Relaxed structures: amorphous Si30Te50S20

A learned potential made each cell by melting and quenching, and DFT then relaxed it at 0 K.

A cell of the glass, with its volume free (20 S, 30 Si and 50 Te atoms), relaxed in r2SCAN+rVV10:
100
Lattice="15.1065 0 0 0 15.1065 0 0 0 15.1065" pbc="T T T"
Si 14.063 7.67 0.03
Si 0.721 4.998 0.225
Te 3.983 0.385 0.324
Te 2.907 9.376 0.295
Te 0.883 12.774 0.479
Si 11.404 14.493 0.608
S 8.016 3.174 0.854
Si 5.909 12.226 0.941
Te 4.613 4.588 1.032
Si 14.452 14.665 0.977
Te 13.971 3.446 1.139
Si 0.864 8.248 1.264
S 10.329 1.04 1.465
Te 8.662 6.776 1.529
S 7.178 13.811 1.657
S 1.424 6.238 1.849
Te 0.646 1.5 1.934
Te 12.399 6.99 1.863
Si 7.607 9 2.167
Si 3.909 9.925 2.55
S 4.633 11.938 2.627
Te 12.734 13.647 2.556
Te 15.037 9.726 3.088
Te 9.274 10.636 3.16
Te 5.583 8.304 3.518
Si 8.739 5.838 3.824
S 10.092 4.156 3.975
S 6.931 4.701 4.294
Te 13.646 6.487 4.28
Te 13.844 3.715 4.435
Te 2.304 9.75 4.474
Si 8.473 3.534 5.221
Te 3.882 14.156 5.311
Te 2.413 4.167 5.36
Si 8.895 9.729 5.462
S 0.107 13.085 5.569
Te 9.54 7.312 5.7
Te 12.219 0.933 5.799
Te 8.049 1.139 5.776
S 7.053 10.561 6.208
S 0.932 1.116 6.537
Si 1.692 14.208 6.502
Te 3.194 6.465 6.73
Te 11.349 13.482 6.684
Si 2.591 2.345 7.12
Te 14.564 4.364 7.062
Te 6.063 5.384 7.288
Te 4.52 0.761 7.383
Te 10.477 10.284 7.387
Te 14.743 9.82 7.529
Te 8.841 4.463 7.608
Si 15.015 12.346 7.575
Si 8.116 10.863 8.044
Si 8.516 1.97 8.135
Si 12.018 1.652 8.185
Te 3.563 9.508 8.237
S 1.697 13.205 8.407
Te 12.271 4.104 8.612
Si 13.071 13.234 8.573
Te 8.09 13.174 8.981
S 10.162 1.107 9.161
Si 3.177 5.641 9.199
Te 2.255 3.298 9.445
S 7.39 9.428 9.468
Te 5.411 12.736 9.539
Te 13.603 0.349 9.662
Si 5.448 10.226 9.792
Te 6.722 1.63 9.869
Te 5.529 5.894 9.977
Si 14.059 9.799 9.97
Te 13.281 7.428 10.34
S 1.827 6.775 10.435
Te 12.35 11.637 10.437
Si 2.621 8.772 10.473
S 8.648 4.681 10.837
Te 0.919 10.332 11.474
Si 7.908 2.866 11.748
Te 9.684 8.442 11.853
Te 4.626 9.216 11.949
Te 1.483 0.295 11.979
Si 9.159 6.037 12.459
Si 11.994 7.679 12.514
Te 0.186 2.644 12.577
Te 9.988 1.913 12.804
S 6.167 2.732 13.002
S 3.497 12.757 13.047
S 6.768 13.937 13.143
Te 11.447 5.353 13.348
Te 6.987 6.315 13.663
S 14.853 6.175 13.816
S 12.937 9.042 13.914
Te 13.103 0.154 14.055
Te 2.507 3.765 14.072
Si 2.274 14.239 14.063
Si 5.027 13.508 14.312
Te 9.98 12.89 14.427
Si 6.494 4.03 14.687
Si 8.001 14.366 14.849
Si 8.888 1.45 15.033
Te 6.931 10.103 15.102

A cell of the glass, with its volume free (20 S, 30 Si and 50 Te atoms), relaxed in r2SCAN+rVV10:
100
Lattice="14.9857 0 0 0 14.9857 0 0 0 14.9857" pbc="T T T"
Te 7.698 2.048 0.064
Si 14.356 6.901 0.274
Te 8.527 4.667 0.448
Te 5.092 12.842 0.743
Te 12.475 12.396 0.946
Te 6.834 9.482 1.192
Te 14.373 4.595 1.321
Si 6.409 5.669 1.388
Te 9.987 11.154 1.375
Te 2.515 8.136 1.614
Te 14.785 8.631 2.043
Te 11.049 1.236 2.21
Si 8.56 1.507 2.378
Te 4.736 4.097 2.395
Te 7.631 7.376 2.791
Te 3.397 0.738 2.911
Te 4.148 11.676 3.097
Te 1.414 11.978 3.21
Te 7.427 14.382 3.209
S 14.96 1.084 3.749
S 8.304 3.109 3.798
Si 10.231 10.789 3.838
Te 3.723 8.378 4.049
Si 5.548 0.762 4.221
Si 6.197 3.011 4.158
S 11.321 9.047 4.514
Te 11.177 5.365 4.647
S 8.325 10.237 4.692
Si 1.78 0.585 4.82
S 10.835 12.589 4.832
Te 2.607 6.125 5.27
Si 1.297 13.335 5.358
Si 13.967 0.517 5.572
Te 11.535 1.192 5.633
S 14.164 13.359 5.831
Si 9.735 9.194 5.959
Si 12.179 3.553 6.063
S 5.106 0.141 6.224
Te 14.525 4.15 6.327
Te 5.595 3.955 6.406
S 2.139 1.718 6.609
Te 0.587 9.252 6.791
Si 9.972 12.245 6.793
Te 8.489 7.259 6.948
Te 7.494 12.647 6.886
Si 10.758 6.204 6.975
Si 0.041 1.811 7.213
Si 2.332 7.522 7.344
Te 2.741 12.686 7.307
S 8.15 1.489 7.448
Si 6.027 1.69 7.408
S 10.449 10.345 7.611
S 12.31 7.45 7.724
Te 4.619 8.392 8.134
Te 10.805 3.985 8.333
Si 8.421 14.5 8.304
Te 10.854 13.885 8.448
Si 1.217 11.032 8.458
S 4.964 1.706 9.273
Te 1.216 6.453 9.294
Te 14.251 1.309 9.444
Te 14.094 11.999 9.478
Te 3.307 4.713 9.606
Te 7.086 5.203 9.589
Si 12.123 6.983 9.843
Si 4.989 6.551 9.874
Te 12.924 4.556 10.039
S 4.494 13.233 10.253
Si 7.775 14.611 10.523
Si 5.499 0.109 10.631
Te 2.351 10.254 10.614
Te 9.944 7.694 10.92
S 13.482 8.194 10.988
Te 9.437 1.352 11.335
Te 8.164 12.313 11.423
Si 0.595 11.84 11.505
S 5.057 7.746 11.678
S 1.396 13.78 12.018
Te 12.507 13.863 12.014
Si 3.501 13.415 12.156
Te 7.499 4.766 12.342
Te 0.502 3.293 12.358
Si 11.849 8.541 12.352
S 11.238 10.573 12.594
Te 4.526 0.628 12.897
Si 6.389 6.898 13.136
Si 10.473 14.852 13.15
S 14.716 10.951 13.282
Te 1.152 7.23 13.446
Te 11.429 3.555 13.477
Si 12.757 11.809 13.476
Te 4.141 11.382 13.553
Te 2.365 4.805 13.704
Te 8.068 8.692 13.829
Te 8.618 13.316 13.938
Si 13.801 3.179 14.275
Te 11.952 7.295 14.553
Si 11.449 1.359 14.716
S 5.127 6.488 14.838
S 13.608 1.139 14.921

A cell of the glass, with its volume free (20 S, 30 Si and 50 Te atoms), relaxed in r2SCAN+rVV10:
100
Lattice="15.0323 0 0 0 15.0323 0 0 0 15.0323" pbc="T T T"
Si 11.184 3.256 0.236
Te 5.869 9.553 0.185
Si 1.283 13.463 0.188
Te 3.65 12.575 0.258
Te 12.177 0.935 0.355
Te 13.332 6.797 0.622
S 6.59 2.614 0.717
Si 8.261 3.955 0.697
Te 6.916 6.066 1.028
Te 1.306 0.791 1.069
Si 2.397 10.665 1.307
Te 7.073 13.031 1.732
Si 8.889 11.292 1.791
Te 0.234 11.829 1.858
Te 8.782 0.064 2.497
Te 10.021 3.589 2.461
Te 4.636 0.229 2.626
Si 6.671 1.554 2.584
S 0.557 4.122 2.653
Si 14.241 5.806 2.731
Te 11.168 11.942 2.744
S 10.491 7.456 3.018
S 7.889 9.754 2.954
Te 3.817 10.034 3.363
Te 0.765 7.496 3.778
Si 9.357 8.843 4.145
S 12.839 5.176 4.239
S 3.639 4.835 4.285
Si 1.536 5.069 4.295
Te 2.001 0.08 4.432
Te 7.047 3.142 4.519
Si 11.76 6.968 4.668
Te 14.252 0.382 4.968
Te 13.324 8.986 5.017
S 6.665 6.894 5.346
Te 10.852 10.616 5.263
Te 2.153 10.665 5.413
Te 7.942 14.072 5.371
S 10.524 1.79 5.589
Si 8.398 1.479 5.855
Te 13.794 12.887 5.87
Si 8.48 7.815 6.032
Te 6.267 10.903 6.242
Si 3.371 5.266 6.401
Te 2.782 13.296 6.436
Te 1.043 4.367 6.66
S 3.496 7.387 6.711
Te 10.451 6.412 6.757
Si 5.497 6.769 7.146
S 5.052 4.698 7.581
Si 7.587 9.259 7.636
Si 10.603 1.722 7.726
Si 0.486 13.037 7.733
Te 6.832 13.057 7.861
Te 8.17 2.152 8.269
Te 12.491 3.179 8.487
Te 12.779 11.217 8.644
S 6.381 7.819 8.747
Te 11.254 14.523 8.724
Te 0.5 0.322 8.82
Te 13.855 7.138 8.943
Te 0.898 10.922 9.059
Te 8.858 10.676 9.249
Te 3.751 10.569 9.328
Si 13.164 0.946 9.474
Si 12.591 9.12 9.948
Te 1.181 3.943 10.227
Te 3.616 0.601 10.437
Te 10.183 8.477 10.391
S 8.024 13.934 10.961
Si 14.073 6.799 11.421
S 13.154 1.201 11.601
Si 1.916 1.987 11.693
S 6.97 2.159 11.888
Te 4.203 11.382 11.905
Te 7.343 7.396 12.043
Te 11.636 12.558 11.95
Te 12.164 5.25 12.086
Te 1.317 5.971 12.095
Te 4.615 7.026 12.191
Te 13.772 9.16 12.22
Si 5.013 1.389 12.374
Si 0.012 0.743 12.494
Si 9.283 13.167 12.51
Si 7.485 0.209 12.573
Te 0.476 13.313 12.817
S 8.259 11.397 13.152
Si 4.166 9.247 13.309
Te 3.448 2.983 13.478
S 5.658 14.75 13.538
S 9.151 14.875 13.826
S 9.485 3.662 13.983
Si 12.911 4.635 14.409
S 14.818 3.674 14.527
Si 7.633 7.851 14.474
Si 14.469 1.559 14.602
S 9.695 8.469 14.603
Te 11.821 11.693 14.623
Te 2.041 8.767 14.672
Si 9.519 10.606 14.679

A cell of the glass, with its volume free (20 S, 30 Si and 50 Te atoms), relaxed in r2SCAN+rVV10:
100
Lattice="15.009 0 0 0 15.009 0 0 0 15.009" pbc="T T T"
Si 8.766 4.242 0.103
Si 13.334 10.599 0.084
Te 0.846 10.939 0.098
Te 11.565 14.921 0.49
Te 4.149 12.559 0.622
Te 8.302 12.558 0.678
Te 11.038 4.23 1.162
Te 4.205 1.525 1.46
Si 5.999 5.703 1.497
S 7.043 7.578 1.592
S 14.302 3.939 1.706
S 7.342 4.053 1.73
Si 0.744 2.346 1.86
Te 3.328 8.182 1.951
Te 12.28 11.243 2.274
Te 14.873 0.071 2.368
Te 10.538 7.434 2.595
Te 9.687 0.899 2.785
Si 8.284 13.93 2.929
Si 4.921 12.944 3.019
Te 14.755 8.129 3.197
Te 4.28 5.898 3.321
S 6.26 14.602 3.268
Si 12.362 8.967 3.418
S 1.654 3.02 3.706
Si 14.719 3.941 3.806
Te 1.34 11.812 4.015
Te 5.738 10.834 4.078
Te 3.064 13.921 4.393
Si 14.166 0.697 4.698
S 8.925 12.789 4.659
S 13.365 2.691 4.923
Te 14.591 6.114 5.065
Si 10.112 7.287 5.054
Te 7.597 7.293 5.233
Te 8.18 2.856 5.311
Te 5.432 3.138 5.252
S 12.675 14.309 5.336
Te 11.439 9.36 5.738
Si 7.136 12.196 5.699
S 10.864 5.456 5.861
S 0.615 0.319 6.26
Si 1.164 11.214 6.453
S 4.403 8.317 6.615
S 0.991 9.106 6.813
Te 5.883 14.047 6.972
Si 14.054 14.059 6.964
Si 5.857 4.28 7.448
Si 7.509 5.97 7.38
Te 7.658 10.439 7.43
S 14.43 11.988 7.426
S 3.011 11.565 7.486
Si 9.782 5.425 7.705
Si 2.928 9.449 7.653
Si 8.507 2.38 7.789
S 9.301 0.434 8.215
Te 13.155 7.557 8.332
Te 3.624 4.988 8.402
S 10.179 3.498 8.546
Si 4.528 7.353 8.535
Te 10.976 11.604 8.743
S 6.682 2.814 8.822
Si 7.634 14.214 8.766
Te 14.893 3.614 8.859
Te 13.363 0.068 9.126
Te 10.541 7.301 9.21
Si 8.526 12.054 9.157
Te 6.872 7.3 9.463
S 3.244 8.686 9.621
Te 14.812 6.18 9.978
Si 12.148 13.194 10.278
Te 3.693 1.676 10.75
Te 6.789 0.126 10.989
Te 1.078 2.646 11.127
Te 0 10.386 11.098
Te 3.919 12.246 11.417
Te 8.004 11.249 11.493
Te 10.657 14.432 11.821
Si 13.494 12.221 11.977
Si 6.236 12.945 12.162
Te 3.058 14.631 12.494
S 14.533 13.928 12.729
Te 1.93 7.242 12.904
Te 13.26 2.49 13.059
Si 12.739 0.015 13.222
Te 9.095 2.489 13.316
Te 8.107 5.993 13.294
Si 0.438 9.234 13.287
Te 10.767 7.249 13.369
Te 5.464 9.184 13.436
S 12.166 11.578 13.58
Te 4.749 5.259 14.37
Si 3.815 7.585 14.548
Te 13.443 8.128 14.495
Te 9.474 9.542 14.48
Si 6.235 13.485 14.537
Si 11.284 2.249 14.619
Si 7.422 8.105 14.58
Te 6.265 1.058 14.78
Te 2.113 2.36 14.789

A cell of the glass, with its volume free (20 S, 30 Si and 50 Te atoms), relaxed in r2SCAN+rVV10:
100
Lattice="14.9578 0 0 0 14.9578 0 0 0 14.9578" pbc="T T T"
S 4.225 6.629 0.172
Te 12.143 11.648 0.166
S 7.48 0.937 0.604
Te 1.684 9.07 0.774
Si 2.203 6.628 0.908
S 4.153 1.938 0.966
Si 5.493 0.267 1.143
Te 10.774 5.364 1.122
Te 8.376 11.931 1.523
Te 10.973 1.057 1.724
Te 8.119 5.691 1.731
Si 8.348 8.181 1.814
Si 6.038 10.983 1.907
Te 14.631 13.608 2.05
Si 8.591 0.971 2.406
Te 13.837 7.678 2.369
S 2.28 5.861 2.897
Si 11.583 6.778 3.043
Te 6.177 8.714 3.02
S 4.687 12.15 3.104
Si 5.512 14.152 3.234
Te 14.35 3.567 3.284
Te 10.241 8.892 3.332
Te 12.508 12.534 3.458
Si 0.233 5.916 3.582
Te 8.022 13.776 3.735
Te 1.659 14.83 3.728
Si 10.859 2.181 3.996
Te 8.359 2.679 4.224
S 1 11.128 4.622
Si 12.3 3.855 4.724
Te 4.609 0.718 4.889
S 11.554 5.852 4.971
Si 13.932 11.403 5.23
Te 11.943 0.548 5.529
Si 1.391 13.065 5.521
S 3.188 4.502 5.618
S 0.214 6.494 5.659
S 6.586 6.203 5.837
Te 3.403 8.483 5.756
S 13.143 9.527 5.891
Si 2.256 6.314 6.256
Te 6.75 10.209 6.296
Te 10.413 12.054 6.399
Si 5.673 7.957 6.701
Te 14.251 13.19 6.956
Te 12.336 2.868 7.063
Te 3.332 13.279 7.108
Si 11.601 10.018 7.305
Te 10.143 7.979 7.387
Si 3.079 4.12 7.721
Si 6.601 5.592 7.897
Te 7.599 14.536 8.036
Te 1.567 2.169 8.25
Te 8.997 4.916 8.382
S 2.277 5.997 8.378
Te 5.376 3.489 8.528
Si 9.368 12.758 8.565
S 5.82 7.381 8.768
Te 5.831 11.048 8.775
Te 1.459 10.017 9.17
Si 2.163 12.457 9.216
Te 13.45 5.349 9.332
Te 8.695 1.468 9.735
Te 12.32 10.157 9.732
Si 10.34 8.621 9.8
S 10.92 13.565 9.769
Si 0.175 3.475 9.886
Si 8.069 11.291 9.902
Te 0.187 13.813 10.086
S 8.576 9.368 10.736
Si 9.316 5.458 10.84
Te 13.453 1.844 10.866
Te 3.889 13.185 10.981
S 10.78 6.995 11.144
Si 9.535 14.491 11.114
Si 12.469 4.117 11.324
Te 1.833 4.368 11.57
S 10.352 3.784 11.718
Si 1.421 9.618 11.676
Te 3.661 8.511 11.89
Te 7.824 12.803 11.918
Te 5.114 1.924 12.052
Te 7.123 5.906 12.051
Si 1.676 13.613 12.111
Te 14.458 8.056 12.31
Si 0.207 5.707 12.944
Te 12.753 13.298 12.989
Te 10.816 0.335 13.109
S 13.161 4.92 13.201
Te 0.891 11.522 13.315
Te 6.919 3.551 13.437
Te 1.383 0.589 13.706
Si 3.852 0.958 14.033
Te 11.33 9.206 14.166
Si 3.758 8.607 14.411
Te 8.568 9.379 14.488
Te 5.327 10.557 14.458
S 4.785 14.025 14.487
S 0.897 5.227 14.939

A cell of the glass, with its volume free (20 S, 30 Si and 50 Te atoms), relaxed in r2SCAN+rVV10:
100
Lattice="15.0496 0 0 0 15.0496 0 0 0 15.0496" pbc="T T T"
Te 10.665 1.764 0.135
Si 8.235 0.984 0.164
Te 10.998 6.312 0.422
Te 3.988 5.039 0.581
Te 0.197 6.748 0.726
S 8.794 9.16 0.659
S 3.864 0.954 1.097
S 5.362 8.721 1.085
Te 12.293 10.314 1.054
Si 4.936 2.807 1.316
Te 8.049 12.256 1.483
Te 0.905 12.489 1.487
Si 0.424 14.953 1.511
Si 10.63 8.498 1.619
S 7.459 6.131 1.938
Si 7.288 8.248 1.859
Te 7.622 14.898 2.302
Te 13.311 0.81 2.381
Si 2.252 1.027 2.55
Si 11.488 5.026 2.516
Si 5.446 5.566 2.586
Te 10.119 2.891 2.651
S 1.741 3.097 2.75
S 13.578 4.484 2.736
Te 11.155 12.038 2.848
Te 14.672 8.072 3.121
Te 3.701 11.039 3.121
Si 5.113 9.014 3.224
Te 5.668 3.288 3.668
S 10.479 8.445 3.744
S 7.172 9.144 3.791
Si 14.233 5.872 4.235
Si 10.79 6.399 4.309
Te 4.143 6.949 4.255
Si 2.886 0.17 4.731
Si 0.967 2.982 4.723
S 5.021 14.895 4.816
Te 14.304 1.144 4.921
Te 13.125 11.847 4.906
S 7.176 12.346 5.104
S 1.823 13.381 5.121
Te 8.645 5.417 5.167
S 0.814 5.022 5.347
S 10.191 14.342 5.263
Si 3.369 11.92 5.44
Si 5.33 13.089 5.942
Te 12.571 6.275 6.067
Te 2.535 2.017 6.436
Si 11.481 12.997 6.377
Si 8.649 13.308 6.353
S 2.846 10.361 6.807
Te 6.713 1.917 7.056
S 9.892 11.808 7.26
Si 8.921 5.73 7.659
Te 6.391 6.109 7.818
Si 7.517 14.695 7.893
Te 12.686 14.517 7.994
S 10.088 7.419 8.3
Te 2.576 6.908 8.483
Te 5.59 13.163 8.454
Te 10.244 3.833 8.622
Te 14.517 10.593 8.618
Si 1.942 11.183 8.622
Te 1.816 13.688 8.866
Si 8.164 2.566 8.995
Si 14.425 13.056 9.124
Te 14.492 4.263 9.348
Te 3.19 4.086 9.458
Te 7.253 9.408 9.635
Te 8.916 0.336 9.855
Si 5.303 5.333 9.997
Si 9.017 7.683 10.147
Te 4.421 1.498 10.177
Te 14.678 1.747 10.549
Te 3.316 10.428 10.62
Si 2.925 7.927 10.705
Te 10.104 12.333 10.735
Te 6.872 3.576 11.036
S 14.229 7.46 11.444
Si 8.586 10.466 11.461
Te 13.685 13.674 11.457
Te 12.154 2.016 11.622
Si 14.46 5.329 11.632
Te 8.624 5.803 11.765
Te 4.945 6.962 11.905
Te 10.385 8.744 11.995
Si 1.195 7.43 12.228
S 1.287 5.326 12.697
Te 3.506 1.288 12.777
Te 14.781 11.563 12.86
S 7.204 11.022 13.006
Te 3.36 13.585 13.058
Te 12.777 4.207 13.171
Te 7.408 14.72 13.271
Te 10.793 12.286 13.425
Si 8.358 12.539 14.02
Si 1.076 13.3 14.139
S 0.216 0.208 14.423
Te 1.564 8.756 14.377
Te 6.922 3.076 14.875
